Relaxed structures: P-3m1 ZrS2(0001) on P-3m1 CaZn2As2(0001)

4 cells of ZrS2(0001) on 3 of CaZn2As2(0001), with [2-1-10] along [1-100]; the film is strained by −2.7% and −2.7% in the plane and +2.4% along its normal. The learned potential PET-MAD placed the film on the substrate, for up to three pairs of terminations. DFT then relaxed up to 6 Å on each side of the interface, with the rest of the substrate held and the rest of the film rigid, and the same atoms of each slab alone.

The interface (24 As, 12 Ca, 32 S, 24 Zn and 16 Zr atoms), relaxed in r2SCAN+rVV10:
108
Lattice="0 7.1596 0 -6.2004 -3.5798 0 0 0 64" pbc="T T F"
Zn -4.133 -2.385 7.505
Zn -2.067 1.195 7.505
Zn 0 4.774 7.505
As -2.07 -1.192 7.878
As -4.136 2.387 7.878
As -0.003 2.387 7.878
Ca -6.198 -3.575 9.818
Ca -4.131 0.005 9.818
Ca -2.064 3.585 9.818
As -4.134 -2.386 11.619
As -2.067 1.194 11.619
As 0 4.773 11.619
Zn -2.067 -1.193 12.386
Zn -4.134 2.386 12.386
Zn 0 2.386 12.386
Zn -4.134 -2.386 14.2
Zn -2.067 1.193 14.2
Zn 0 4.773 14.2
As -2.067 -1.193 14.973
As -4.134 2.386 14.973
As 0 2.386 14.973
Ca -4.134 0 16.774
Ca 0 0 16.774
Ca -2.067 3.58 16.774
As -4.134 -2.386 18.576
As -2.067 1.193 18.576
As 0 4.773 18.576
Zn -2.067 -1.193 19.349
Zn -4.134 2.386 19.349
Zn 0 2.386 19.349
Zn -4.134 -2.386 21.163
Zn -2.067 1.193 21.163
Zn 0 4.773 21.163
As -2.067 -1.193 21.935
As -4.134 2.386 21.935
As 0 2.386 21.935
Ca -4.134 0 23.737
Ca 0 0 23.737
Ca -2.067 3.58 23.737
As -4.134 -2.386 25.539
As -2.067 1.193 25.539
As 0 4.773 25.539
Zn -2.067 -1.193 26.312
Zn -4.134 2.386 26.312
Zn 0 2.386 26.312
Zn -4.134 -2.386 28.126
Zn -2.067 1.193 28.126
Zn 0 4.773 28.126
As -2.069 -1.189 28.872
As -4.138 2.386 28.872
As -0.002 2.388 28.878
Ca -4.128 -0.003 30.723
Ca -6.196 3.575 30.719
Ca -2.086 3.591 30.699
As -2.075 1.204 32.495
As -0.017 4.776 32.512
As -4.112 4.76 32.6
Zn -0.023 2.395 33.035
Zn -2.036 -1.153 33.192
Zn -4.149 2.344 33.184
S -1.435 -0.398 35.717
S -4.505 1.456 35.707
S -1.411 3.221 35.74
S -4.525 -2.146 35.804
Zr -2.444 1.431 37.247
Zr -5.556 -0.363 37.257
Zr -5.547 3.221 37.25
Zr -2.457 5.001 37.282
S -3.478 -0.344 38.731
S -0.393 1.434 38.73
S -3.488 3.2 38.738
S -0.377 5.015 38.739
S -4.514 -2.148 41.673
S -1.413 -0.359 41.673
S -4.514 1.431 41.673
S -1.413 3.221 41.673
Zr -5.548 -0.358 43.16
Zr -2.448 1.432 43.16
Zr -5.548 3.222 43.16
Zr -2.448 5.012 43.16
S -3.483 -0.358 44.647
S -0.383 1.431 44.647
S -3.483 3.221 44.647
S -0.383 5.011 44.647
S -4.514 -2.148 47.671
S -1.413 -0.359 47.671
S -4.514 1.431 47.671
S -1.413 3.221 47.671
Zr -5.548 -0.358 49.158
Zr -2.448 1.432 49.158
Zr -5.548 3.222 49.158
Zr -2.448 5.012 49.158
S -3.483 -0.358 50.645
S -0.383 1.431 50.645
S -3.483 3.221 50.645
S -0.383 5.011 50.645
S -4.514 -2.141 53.586
S -1.414 -0.351 53.586
S -4.514 1.439 53.586
S -1.414 3.229 53.586
Zr -5.551 -0.358 55.068
Zr -2.451 1.432 55.068
Zr -5.551 3.222 55.068
Zr -2.451 5.012 55.068
S -3.482 -0.352 56.556
S -0.382 1.438 56.556
S -3.482 3.228 56.556
S -0.382 5.018 56.556

The strained slab of P-3m1 ZrS2(0001) alone (32 S and 16 Zr atoms), relaxed in r2SCAN+rVV10:
48
Lattice="0 7.1596 0 -6.2004 -3.5798 0 0 0 34.56" pbc="T T F"
S -4.512 -2.153 6.879
S -1.412 -0.363 6.879
S -4.512 1.426 6.879
S -1.412 3.216 6.879
Zr -5.545 -0.364 8.363
Zr -2.445 1.426 8.364
Zr -5.545 3.216 8.364
Zr -2.445 5.006 8.363
S -3.478 -0.364 9.848
S -0.378 1.426 9.848
S -3.478 3.216 9.848
S -0.378 5.006 9.848
S -4.511 -2.154 12.774
S -1.411 -0.364 12.774
S -4.511 1.426 12.774
S -1.411 3.216 12.774
Zr -5.545 -0.363 14.261
Zr -2.445 1.426 14.261
Zr -5.545 3.216 14.261
Zr -2.445 5.006 14.261
S -3.481 -0.364 15.748
S -0.381 1.426 15.748
S -3.481 3.216 15.748
S -0.381 5.006 15.748
S -4.511 -2.154 18.771
S -1.411 -0.364 18.771
S -4.511 1.426 18.771
S -1.411 3.216 18.771
Zr -5.545 -0.363 20.259
Zr -2.445 1.426 20.259
Zr -5.545 3.216 20.259
Zr -2.445 5.006 20.259
S -3.481 -0.364 21.746
S -0.381 1.426 21.746
S -3.481 3.216 21.746
S -0.381 5.006 21.746
S -4.512 -2.146 24.687
S -1.412 -0.356 24.687
S -4.512 1.433 24.687
S -1.412 3.223 24.687
Zr -5.548 -0.363 26.169
Zr -2.448 1.427 26.169
Zr -5.548 3.216 26.169
Zr -2.448 5.006 26.169
S -3.479 -0.357 27.657
S -0.379 1.433 27.657
S -3.479 3.223 27.657
S -0.379 5.013 27.657
